Relaxed structures from a DFT study of As on In's site at the inversion domain boundary of the type IDB* on (10-10) in InN (P63mc)

They can include metastable forms and reference structures, such as a clean host or a free molecule. Learned potentials proposed many of the starting structures, and made any amorphous part.

A guest at one site (AsIn143N144), relaxed in r2SCAN:
288
Lattice="10.6427 0 0 0 11.4441 0 0 0 36.9844" pbc="T T T"
In 0.001 0.015 0.982
In 3.538 0.025 0.991
In 7.108 0.025 0.991
N 0.001 3.573 0.972
N 3.542 3.57 0.981
N 7.103 3.57 0.981
In 0.001 5.744 0.965
In 3.547 5.743 0.969
In 7.098 5.743 0.969
N 0.001 9.291 0.978
N 3.544 9.3 0.981
N 7.101 9.3 0.981
N 5.323 0.713 2.004
In 1.768 2.886 1.997
In 5.323 2.883 1.988
In 8.878 2.886 1.997
N 1.773 6.43 2.002
N 5.323 6.437 1.991
N 8.873 6.43 2.002
In 1.775 8.599 1.992
In 5.323 8.606 1.991
In 8.871 8.599 1.992
N 1.752 0.712 2.053
N 8.893 0.712 2.053
In 5.323 0.023 4.041
N 5.323 3.58 4.043
In 1.765 5.747 4.046
In 5.323 5.75 4.033
In 8.88 5.747 4.046
In 1.792 0.01 4.082
In 8.853 0.01 4.082
N 1.751 3.558 4.064
N 8.894 3.558 4.064
N 1.778 9.303 4.057
N 5.323 9.298 4.052
N 8.868 9.303 4.057
In 0.001 8.639 5.046
N 3.549 0.732 5.071
N 7.096 0.732 5.071
In 0.001 2.882 5.1
In 3.552 2.899 5.053
In 7.093 2.899 5.053
N 3.545 6.423 5.063
N 7.1 6.423 5.063
N 0.001 6.485 5.074
In 3.555 8.585 5.059
In 7.091 8.585 5.059
N 0.001 0.617 5.355
As 0.001 0.015 7.114
In 3.54 0.024 7.09
In 7.105 0.024 7.09
N 0.001 3.627 7.114
N 3.529 3.569 7.119
N 7.116 3.569 7.119
In 0.001 5.784 7.115
In 3.538 5.753 7.119
In 7.107 5.753 7.119
N 3.549 9.323 7.11
N 7.097 9.323 7.109
N 0.001 9.599 7.117
N 1.523 0.611 7.967
N 9.123 0.611 7.967
N 5.323 0.707 8.09
In 1.747 2.916 8.089
In 5.323 2.922 8.11
In 8.899 2.916 8.089
N 5.323 6.414 8.098
N 1.764 6.494 8.086
N 8.881 6.495 8.086
In 5.323 8.622 8.114
In 1.786 8.688 8.125
In 8.86 8.689 8.125
N 1.775 2.809 10.221
N 8.87 2.809 10.221
In 1.738 0.629 10.254
In 8.908 0.629 10.254
In 5.323 0.671 10.261
N 5.323 2.872 10.26
In 1.77 6.411 10.258
In 5.323 6.372 10.266
In 8.875 6.411 10.258
N 1.767 8.618 10.267
N 5.323 8.579 10.267
N 8.879 8.618 10.267
In 0.001 3.526 11.233
In 3.539 3.534 11.241
In 7.106 3.534 11.241
N 0.001 5.691 11.242
N 3.534 5.698 11.246
N 7.111 5.698 11.246
N 3.532 11.427 11.217
N 7.113 11.427 11.218
In 0.001 9.252 11.293
In 3.556 9.26 11.263
In 7.09 9.26 11.263
N 0.001 11.412 11.275
In 0.001 0.686 13.332
In 3.542 0.68 13.298
In 7.104 0.68 13.298
N 3.543 2.845 13.29
N 7.103 2.845 13.29
N 0.001 2.851 13.286
In 0.001 6.386 13.313
In 3.547 6.398 13.31
In 7.099 6.398 13.31
N 0.001 8.554 13.325
N 3.547 8.567 13.307
N 7.098 8.567 13.307
In 1.775 3.535 14.328
In 5.323 3.532 14.317
In 8.87 3.535 14.328
N 1.776 5.704 14.328
N 5.323 5.703 14.319
N 8.869 5.704 14.328
In 1.777 9.252 14.341
In 5.323 9.255 14.332
In 8.868 9.252 14.341
N 1.778 11.425 14.325
N 5.323 11.429 14.302
N 8.867 11.425 14.325
In 1.777 0.674 16.382
In 5.323 0.674 16.366
In 8.868 0.674 16.382
N 1.774 2.844 16.374
N 5.323 2.845 16.366
N 8.871 2.844 16.374
In 1.775 6.396 16.383
In 5.323 6.395 16.376
In 8.87 6.396 16.383
N 1.776 8.566 16.386
N 5.323 8.567 16.378
N 8.869 8.566 16.386
In 0.001 3.535 17.404
In 3.551 3.535 17.399
In 7.095 3.535 17.399
N 0.001 5.706 17.404
N 3.551 5.706 17.402
N 7.095 5.706 17.402
In 0.001 9.258 17.409
In 3.551 9.258 17.408
In 7.094 9.258 17.408
N 0.001 11.429 17.401
N 3.553 11.429 17.398
N 7.092 11.429 17.398
N 3.549 2.849 19.449
N 7.096 2.849 19.449
In 0.001 0.677 19.453
In 3.551 0.677 19.451
In 7.095 0.677 19.451
N 0.001 2.848 19.452
In 0.001 6.399 19.455
In 3.55 6.399 19.453
In 7.096 6.399 19.453
N 0.001 8.57 19.457
N 3.55 8.57 19.456
N 7.096 8.57 19.456
In 1.776 3.54 20.475
In 5.323 3.54 20.475
In 8.869 3.54 20.475
N 1.776 5.711 20.478
N 5.323 5.711 20.479
N 8.869 5.711 20.478
In 1.776 9.263 20.479
In 5.323 9.263 20.48
In 8.869 9.263 20.479
N 1.776 11.434 20.477
N 5.323 11.434 20.478
N 8.869 11.434 20.477
In 1.775 0.681 22.528
In 5.323 0.681 22.529
In 8.87 0.681 22.528
N 1.775 2.853 22.526
N 5.323 2.853 22.526
N 8.87 2.853 22.526
In 1.775 6.403 22.529
In 5.323 6.403 22.529
In 8.87 6.403 22.529
N 1.775 8.575 22.529
N 5.323 8.575 22.53
N 8.87 8.575 22.529
In 0.001 3.549 23.544
In 3.549 3.549 23.545
In 7.096 3.549 23.545
In 0.001 9.271 23.546
In 3.549 9.271 23.547
In 7.096 9.271 23.547
N 0.001 5.717 23.553
N 3.549 5.717 23.553
N 7.096 5.717 23.553
N 0.001 11.44 23.553
N 3.549 11.439 23.553
N 7.096 11.439 23.553
In 0.001 0.685 25.61
In 3.549 0.685 25.61
In 7.096 0.685 25.61
N 0.001 2.85 25.596
N 3.549 2.85 25.596
N 7.096 2.85 25.596
In 0.001 6.407 25.609
In 3.549 6.407 25.61
In 7.096 6.407 25.61
N 0.001 8.573 25.598
N 3.549 8.572 25.598
N 7.096 8.572 25.598
N 1.775 0.012 26.605
N 5.323 0.012 26.605
N 8.87 0.012 26.605
In 1.775 3.526 26.598
In 5.323 3.526 26.598
In 8.87 3.526 26.598
N 1.775 5.733 26.602
N 5.323 5.733 26.602
N 8.87 5.733 26.602
In 1.775 9.249 26.6
In 5.323 9.249 26.6
In 8.87 9.249 26.6
In 1.776 0.034 28.767
In 5.323 0.034 28.767
In 8.869 0.034 28.767
N 1.776 3.549 28.76
N 5.323 3.549 28.76
N 8.87 3.549 28.76
In 1.775 5.756 28.764
In 5.323 5.756 28.764
In 8.87 5.756 28.764
N 1.776 9.272 28.762
N 5.323 9.272 28.762
N 8.87 9.272 28.762
N 0.001 0.71 29.768
N 3.549 0.71 29.771
N 7.096 0.71 29.771
In 0.001 2.876 29.752
In 3.549 2.876 29.754
In 7.096 2.876 29.754
N 0.001 6.433 29.765
N 3.549 6.433 29.766
N 7.096 6.433 29.766
In 0.001 8.598 29.754
In 3.549 8.598 29.755
In 7.096 8.598 29.755
In 0.001 0.011 31.82
In 3.55 0.012 31.823
In 7.095 0.012 31.823
N 0.001 3.565 31.809
N 3.55 3.565 31.811
N 7.095 3.565 31.811
In 0.001 5.733 31.815
In 3.55 5.733 31.817
In 7.095 5.733 31.817
N 0.001 9.288 31.811
N 3.55 9.288 31.812
N 7.095 9.288 31.812
N 1.775 0.707 32.841
N 5.323 0.707 32.85
N 8.871 0.707 32.841
In 1.775 2.879 32.832
In 5.323 2.879 32.837
In 8.87 2.879 32.832
N 1.775 6.43 32.833
N 5.323 6.43 32.837
N 8.87 6.43 32.833
In 1.775 8.601 32.833
In 5.323 8.603 32.837
In 8.87 8.601 32.833
In 1.774 0.018 34.889
In 5.323 0.021 34.902
In 8.871 0.018 34.889
N 1.775 3.57 34.884
N 5.323 3.569 34.89
N 8.87 3.57 34.884
In 1.775 5.741 34.881
In 5.323 5.742 34.885
In 8.87 5.741 34.881
N 1.775 9.293 34.886
N 5.323 9.295 34.891
N 8.87 9.293 34.886
N 0.001 0.709 35.924
N 3.542 0.71 35.929
N 7.103 0.71 35.929
In 0.001 2.881 35.904
In 3.546 2.882 35.909
In 7.099 2.882 35.909
N 0.001 6.433 35.906
N 3.547 6.434 35.909
N 7.098 6.434 35.909
In 0.001 8.603 35.905
In 3.548 8.605 35.91
In 7.098 8.605 35.91

A guest at one site (AsIn143N144), relaxed in r2SCAN:
288
Lattice="10.6427 0 0 0 11.4441 0 0 0 36.9844" pbc="T T T"
N 3.557 9.286 0.941
N 7.085 9.286 0.941
In -0.001 0.011 0.986
In 3.54 0.01 0.973
In 7.102 0.01 0.973
N -0.001 3.555 0.978
N 3.523 3.553 1.025
N 7.118 3.553 1.025
In -0.001 5.723 0.956
In 3.551 5.728 0.976
In 7.09 5.728 0.976
N -0.001 9.284 0.96
N 1.773 0.725 2.008
N 5.321 0.688 1.991
N 8.869 0.725 2.008
In 1.736 2.887 2.05
In 5.321 2.851 2.002
In 8.906 2.887 2.049
N 1.769 6.391 1.98
N 5.321 6.43 1.996
N 8.872 6.391 1.98
In 1.787 8.564 1.952
In 5.321 8.609 1.994
In 8.854 8.564 1.952
In 5.321 0.022 4.048
In 5.321 5.718 4.036
N 1.878 9.198 3.97
N 8.763 9.198 3.97
N 5.321 9.297 4.045
In 1.807 11.376 4.02
In 8.834 11.376 4.021
N 5.321 3.544 4.051
In 1.722 5.856 4.071
In 8.92 5.856 4.071
N 1.56 3.638 4.166
N 9.081 3.638 4.166
N 3.534 0.729 5.047
N 7.107 0.729 5.047
As -0.001 2.893 5.046
In 3.501 2.887 5.055
In 7.141 2.887 5.055
N 3.556 6.383 5.073
N 7.085 6.383 5.073
N -0.001 6.631 5.069
In 3.572 8.556 5.059
In 7.069 8.556 5.059
In -0.001 8.877 5.057
N -0.001 11.23 5.064
N -0.001 3.639 6.837
In 3.532 0.011 7.1
In 7.11 0.011 7.1
N 3.55 3.565 7.094
N 7.092 3.565 7.094
In 3.558 5.726 7.131
In 7.083 5.726 7.131
In -0.001 5.849 7.063
N 3.542 9.289 7.107
N 7.099 9.289 7.107
N -0.001 9.203 7.244
In -0.001 11.372 7.156
In 1.742 2.916 8.028
In 8.9 2.916 8.028
N 1.761 0.724 8.079
N 5.321 0.666 8.09
N 8.88 0.724 8.079
In 5.321 2.868 8.084
N 1.781 6.356 8.132
N 5.321 6.422 8.12
N 8.86 6.357 8.132
In 1.796 8.574 8.137
In 5.321 8.634 8.112
In 8.845 8.574 8.137
In 1.771 0.697 10.24
In 8.871 0.697 10.24
N 1.756 2.911 10.198
N 5.321 2.865 10.243
N 8.886 2.911 10.198
In 5.321 0.657 10.254
In 1.773 6.37 10.29
In 5.321 6.404 10.278
In 8.869 6.37 10.29
N 1.784 8.572 10.296
N 5.321 8.611 10.274
N 8.857 8.573 10.296
N -0.001 0.004 11.242
In 3.544 3.549 11.223
In 7.098 3.549 11.223
In -0.001 3.554 11.247
In -0.001 9.275 11.243
N 3.536 0.004 11.252
N 7.106 0.004 11.252
N -0.001 5.711 11.291
N 3.555 5.709 11.277
N 7.086 5.709 11.277
In 3.545 9.278 11.267
In 7.097 9.278 11.267
In 0 0.69 13.303
In 3.545 0.7 13.307
In 7.097 0.7 13.307
N 0 2.859 13.297
N 3.541 2.867 13.285
N 7.1 2.867 13.285
In 0 6.43 13.328
In 3.549 6.42 13.323
In 7.093 6.419 13.323
N 0 8.597 13.31
N 3.55 8.588 13.322
N 7.091 8.588 13.322
N 1.773 0.004 14.327
N 5.321 0.007 14.324
N 8.869 0.004 14.327
In 1.773 3.554 14.322
In 5.321 3.551 14.312
In 8.869 3.554 14.322
N 1.774 5.725 14.338
N 5.321 5.722 14.339
N 8.868 5.725 14.338
In 1.773 9.276 14.334
In 5.321 9.278 14.341
In 8.869 9.276 14.334
In 1.773 0.694 16.378
In 5.321 0.695 16.377
In 8.869 0.694 16.378
N 1.773 2.865 16.373
N 5.321 2.866 16.366
N 8.869 2.865 16.373
In 1.774 6.416 16.387
In 5.321 6.415 16.386
In 8.868 6.416 16.387
N 1.773 8.587 16.385
N 5.321 8.586 16.389
N 8.869 8.587 16.385
N 0 0.004 17.403
N 3.547 0.004 17.402
N 7.095 0.004 17.402
In 0 3.554 17.401
In 3.548 3.553 17.399
In 7.094 3.553 17.399
N 0 5.724 17.409
N 3.548 5.724 17.409
N 7.094 5.724 17.409
In 0 9.277 17.408
In 3.547 9.277 17.409
In 7.095 9.277 17.408
N 3.548 2.864 19.449
N 7.094 2.864 19.449
In 0 0.693 19.453
In 3.547 0.693 19.453
In 7.095 0.693 19.453
N 0 2.864 19.451
In 0 6.414 19.458
In 3.547 6.414 19.458
In 7.095 6.414 19.458
N 0 8.586 19.457
N 3.547 8.586 19.457
N 7.095 8.586 19.457
N 1.774 0.003 20.478
N 5.321 0.003 20.478
N 8.868 0.003 20.478
In 1.774 3.554 20.476
In 5.321 3.554 20.476
In 8.868 3.554 20.476
N 1.774 5.724 20.482
N 5.321 5.724 20.482
N 8.869 5.724 20.482
In 1.773 9.276 20.48
In 5.321 9.276 20.479
In 8.869 9.276 20.48
In 1.774 0.691 22.53
In 5.321 0.691 22.529
In 8.869 0.691 22.53
N 1.774 2.863 22.527
N 5.321 2.863 22.527
N 8.869 2.863 22.527
In 1.773 6.413 22.532
In 5.321 6.413 22.532
In 8.869 6.413 22.532
N 1.773 8.584 22.529
N 5.321 8.584 22.529
N 8.869 8.584 22.529
In 0 3.557 23.546
In 3.547 3.557 23.546
In 7.095 3.557 23.546
In 0 9.279 23.546
In 3.547 9.279 23.546
In 7.095 9.279 23.546
N 0 0.003 23.553
N 3.547 0.003 23.553
N 7.095 0.003 23.553
N 0 5.725 23.555
N 3.547 5.725 23.555
N 7.095 5.725 23.555
In 0 0.689 25.611
In 3.547 0.689 25.61
In 7.095 0.689 25.61
N 0 2.855 25.598
N 3.547 2.855 25.597
N 7.095 2.855 25.597
In 0 6.41 25.613
In 3.547 6.41 25.612
In 7.095 6.41 25.612
N 0 8.575 25.596
N 3.547 8.576 25.596
N 7.095 8.576 25.596
N 1.774 0.015 26.603
N 5.321 0.015 26.603
N 8.869 0.015 26.603
In 1.774 3.527 26.601
In 5.321 3.527 26.601
In 8.868 3.527 26.601
N 1.774 5.735 26.605
N 5.321 5.735 26.604
N 8.869 5.735 26.605
In 1.773 9.252 26.596
In 5.321 9.252 26.596
In 8.869 9.252 26.596
In 1.774 0.033 28.765
In 5.321 0.033 28.765
In 8.868 0.033 28.765
N 1.775 3.547 28.765
N 5.321 3.547 28.764
N 8.868 3.547 28.765
In 1.774 5.754 28.766
In 5.321 5.754 28.766
In 8.869 5.754 28.766
N 1.773 9.27 28.757
N 5.321 9.27 28.757
N 8.869 9.27 28.757
In 0 8.595 29.748
In 3.547 8.595 29.747
In 7.095 8.595 29.747
N 0 0.708 29.767
N 3.548 0.708 29.769
N 7.095 0.708 29.769
In 0 2.873 29.757
In 3.549 2.873 29.76
In 7.093 2.873 29.76
N 0 6.429 29.767
N 3.548 6.429 29.767
N 7.095 6.429 29.767
In 0 0.005 31.818
In 3.548 0.006 31.819
In 7.094 0.006 31.819
N 0 3.557 31.817
N 3.551 3.557 31.821
N 7.091 3.557 31.821
In 0 5.725 31.817
In 3.548 5.725 31.817
In 7.094 5.725 31.817
N 0 9.281 31.804
N 3.546 9.282 31.802
N 7.096 9.282 31.802
N 1.773 0.699 32.837
N 5.321 0.701 32.839
N 8.869 0.699 32.837
In 1.775 2.87 32.841
In 8.867 2.87 32.841
N 1.774 6.42 32.833
N 5.321 6.418 32.836
N 8.868 6.42 32.833
In 1.774 8.593 32.825
In 5.321 8.592 32.82
In 8.868 8.593 32.825
In 5.321 2.871 32.855
In 1.774 0.006 34.886
In 5.321 0.011 34.889
In 8.868 0.006 34.886
N 1.773 3.559 34.895
N 5.321 3.554 34.919
N 8.869 3.559 34.895
In 1.774 5.731 34.883
In 5.321 5.726 34.886
In 8.868 5.731 34.883
N 1.776 9.28 34.873
N 5.321 9.285 34.863
N 8.866 9.28 34.873
N 0 0.692 35.915
N 3.545 0.703 35.911
N 7.097 0.703 35.911
In 0 2.86 35.914
In 3.536 2.871 35.938
In 7.106 2.871 35.938
N 0 6.424 35.899
N 3.548 6.415 35.909
N 7.094 6.415 35.909
In 0 8.597 35.896
In 3.554 8.59 35.89
In 7.088 8.59 35.89

A guest at one site (AsIn143N144), relaxed in r2SCAN:
288
Lattice="10.6427 0 0 0 11.4441 0 0 0 36.9844" pbc="T T T"
N 0.001 3.572 0.971
N 3.524 3.556 1.028
N 7.12 3.556 1.028
In 0.001 5.743 0.96
In 3.546 5.732 0.977
In 7.098 5.732 0.977
N 0.001 9.263 0.972
N 3.541 9.274 0.977
N 7.103 9.274 0.977
In 0.001 11.429 0.954
In 3.549 11.443 0.966
In 7.095 11.443 0.966
N 1.765 0.699 1.993
N 5.322 0.687 1.995
N 8.879 0.699 1.993
In 1.735 2.85 1.99
In 5.322 2.852 2
In 8.909 2.85 1.991
N 1.769 6.4 2.021
N 5.322 6.418 1.994
N 8.875 6.4 2.021
In 1.772 8.588 2
In 5.322 8.587 1.987
In 8.872 8.588 2
In 1.788 0.048 4.031
In 8.856 0.048 4.031
In 5.322 5.735 4.035
N 1.762 9.332 4.049
N 5.322 9.268 4.047
N 8.882 9.332 4.049
In 5.322 11.438 4.036
N 5.322 3.556 4.053
In 1.742 5.729 4.059
In 8.902 5.729 4.059
N 1.526 3.461 4.184
N 9.118 3.461 4.184
As 0.001 2.851 5.05
N 3.528 6.395 5.05
N 7.116 6.395 5.05
In 3.538 8.581 5.049
In 7.106 8.581 5.049
N 3.548 0.703 5.062
N 7.096 0.703 5.062
N 0.001 0.995 5.055
In 3.544 2.851 5.08
In 7.1 2.851 5.079
N 0.001 6.453 5.063
In 0.001 8.61 5.053
N 0.001 3.468 6.803
In 0.001 0.047 7.13
N 3.551 3.583 7.092
N 7.093 3.583 7.092
In 0.001 5.728 7.08
In 3.551 5.746 7.122
In 7.093 5.746 7.122
N 0.001 9.337 7.087
N 3.543 9.272 7.099
N 7.101 9.272 7.1
In 3.556 11.432 7.118
In 7.088 11.432 7.118
N 1.779 0.697 8.086
N 5.322 0.687 8.098
N 8.865 0.697 8.086
In 1.789 2.879 8.054
In 5.322 2.893 8.105
In 8.855 2.879 8.053
N 1.751 6.379 8.098
N 5.322 6.409 8.109
N 8.893 6.379 8.098
In 1.764 8.61 8.097
In 5.322 8.615 8.109
In 8.88 8.61 8.097
N 1.757 2.897 10.205
N 8.887 2.897 10.205
N 1.772 8.593 10.25
N 8.872 8.593 10.25
In 1.771 0.682 10.262
In 5.322 0.667 10.269
In 8.872 0.682 10.262
N 5.322 2.875 10.254
In 1.769 6.389 10.271
In 5.322 6.396 10.277
In 8.875 6.389 10.271
N 5.322 8.602 10.264
In 0 3.559 11.249
In 3.541 3.555 11.235
In 7.103 3.555 11.235
N 3.54 -0.001 11.256
N 7.103 -0.001 11.256
N 0.001 5.718 11.272
N 3.544 5.716 11.262
N 7.099 5.716 11.262
In 0 9.274 11.25
In 3.543 9.275 11.251
In 7.101 9.275 11.251
N 0 11.443 11.254
In 0.001 0.694 13.315
In 3.546 0.697 13.314
In 7.098 0.697 13.314
N 0.001 2.862 13.295
N 3.542 2.866 13.288
N 7.102 2.866 13.288
In 0.001 6.423 13.324
In 3.546 6.42 13.318
In 7.097 6.42 13.318
N 0.001 8.591 13.304
N 3.546 8.587 13.304
N 7.098 8.588 13.304
N 1.774 0.002 14.33
N 5.322 0.003 14.325
N 8.87 0.002 14.33
In 1.774 3.553 14.327
In 5.322 3.551 14.315
In 8.87 3.553 14.327
N 1.774 5.724 14.334
N 5.322 5.722 14.328
N 8.87 5.724 14.334
In 1.775 9.275 14.332
In 5.322 9.274 14.328
In 8.869 9.275 14.332
In 1.774 0.692 16.382
In 5.322 0.693 16.379
In 8.87 0.692 16.382
N 1.774 2.863 16.375
N 5.322 2.864 16.367
N 8.87 2.863 16.375
In 1.775 6.414 16.385
In 5.322 6.413 16.38
In 8.869 6.414 16.385
N 1.774 8.585 16.381
N 5.322 8.585 16.377
N 8.87 8.585 16.381
N 0.001 0.002 17.405
N 3.549 0.002 17.403
N 7.095 0.002 17.403
In 0.001 3.553 17.403
In 3.55 3.552 17.4
In 7.094 3.552 17.4
N 0.001 5.723 17.407
N 3.55 5.723 17.405
N 7.095 5.723 17.405
In 0.001 9.275 17.406
In 3.549 9.274 17.404
In 7.095 9.274 17.404
N 3.549 2.863 19.45
N 7.096 2.863 19.45
In 0.001 0.691 19.455
In 3.549 0.691 19.454
In 7.096 0.691 19.454
N 0.001 2.863 19.452
In 0.001 6.413 19.457
In 3.549 6.413 19.455
In 7.096 6.413 19.455
N 0.001 8.585 19.455
N 3.549 8.585 19.453
N 7.096 8.585 19.453
N 1.775 0.002 20.479
N 5.322 0.002 20.479
N 8.869 0.002 20.479
In 1.775 3.553 20.476
In 5.322 3.553 20.476
In 8.869 3.553 20.476
N 1.775 5.724 20.48
N 5.322 5.724 20.48
N 8.869 5.724 20.48
In 1.775 9.275 20.478
In 5.322 9.275 20.478
In 8.869 9.275 20.478
In 1.775 0.691 22.53
In 5.322 0.691 22.53
In 8.87 0.691 22.53
N 1.775 2.863 22.527
N 5.322 2.863 22.527
N 8.87 2.863 22.527
In 1.775 6.413 22.531
In 5.322 6.413 22.531
In 8.87 6.413 22.531
N 1.775 8.584 22.527
N 5.322 8.584 22.527
N 8.87 8.584 22.527
In 0.001 3.557 23.546
In 3.549 3.557 23.546
In 7.096 3.557 23.546
In 0.001 9.279 23.546
In 3.549 9.279 23.545
In 7.096 9.279 23.545
N 0.001 0.003 23.553
N 3.549 0.003 23.553
N 7.096 0.003 23.553
N 0.001 5.725 23.554
N 3.549 5.725 23.554
N 7.096 5.725 23.554
In 0.001 0.69 25.611
In 3.549 0.69 25.61
In 7.096 0.69 25.61
N 0.001 2.855 25.597
N 3.549 2.855 25.596
N 7.096 2.855 25.596
In 0.001 6.411 25.612
In 3.548 6.411 25.611
In 7.096 6.411 25.611
N 0.001 8.577 25.596
N 3.548 8.577 25.596
N 7.096 8.577 25.596
N 1.775 0.016 26.603
N 5.322 0.015 26.602
N 8.87 0.016 26.603
In 1.775 3.529 26.6
In 5.322 3.529 26.599
In 8.87 3.529 26.6
N 1.775 5.737 26.604
N 5.322 5.737 26.604
N 8.87 5.737 26.604
In 1.775 9.252 26.597
In 5.322 9.252 26.597
In 8.87 9.252 26.598
In 1.776 0.035 28.765
In 5.322 0.035 28.764
In 8.869 0.035 28.765
N 1.776 3.549 28.763
N 5.322 3.55 28.762
N 8.869 3.549 28.763
In 1.776 5.756 28.766
In 5.322 5.757 28.765
In 8.869 5.756 28.766
N 1.776 9.272 28.759
N 5.322 9.272 28.758
N 8.869 9.272 28.759
In 0.001 8.597 29.75
N 0.001 0.71 29.766
N 3.549 0.71 29.767
N 7.095 0.71 29.767
In 0.001 2.875 29.754
In 3.551 2.875 29.757
In 7.094 2.875 29.757
N 0.001 6.432 29.766
N 3.549 6.432 29.769
N 7.095 6.432 29.769
In 3.549 8.597 29.751
In 7.095 8.597 29.751
In 0.001 0.007 31.814
In 3.551 0.007 31.817
In 7.094 0.007 31.817
N 0.001 3.56 31.815
N 3.553 3.561 31.819
N 7.091 3.561 31.819
In 0.001 5.728 31.815
In 3.551 5.729 31.818
In 7.094 5.729 31.818
N 0.001 9.283 31.808
N 3.551 9.283 31.81
N 7.094 9.283 31.81
N 1.775 0.702 32.834
N 5.322 0.703 32.841
N 8.87 0.702 32.834
In 1.777 2.872 32.833
In 8.868 2.872 32.833
N 1.775 6.423 32.834
N 5.322 6.422 32.843
N 8.869 6.423 32.834
In 1.775 8.595 32.827
In 5.322 8.595 32.834
In 8.869 8.595 32.827
In 5.322 2.874 32.851
In 1.777 0.008 34.878
In 5.322 0.01 34.887
In 8.867 0.008 34.878
N 1.778 3.56 34.891
N 5.322 3.558 34.918
N 8.866 3.56 34.892
In 1.776 5.73 34.879
In 5.322 5.731 34.891
In 8.868 5.73 34.879
N 1.776 9.282 34.881
N 5.322 9.283 34.889
N 8.868 9.282 34.881
N 0.001 0.698 35.907
N 3.546 0.702 35.914
N 7.099 0.702 35.914
In 0.001 2.867 35.895
In 3.541 2.871 35.929
In 7.104 2.871 35.929
N 0.001 6.421 35.904
N 3.545 6.417 35.917
N 7.1 6.417 35.917
In 0.001 8.59 35.894
In 3.546 8.589 35.904
In 7.098 8.589 35.904
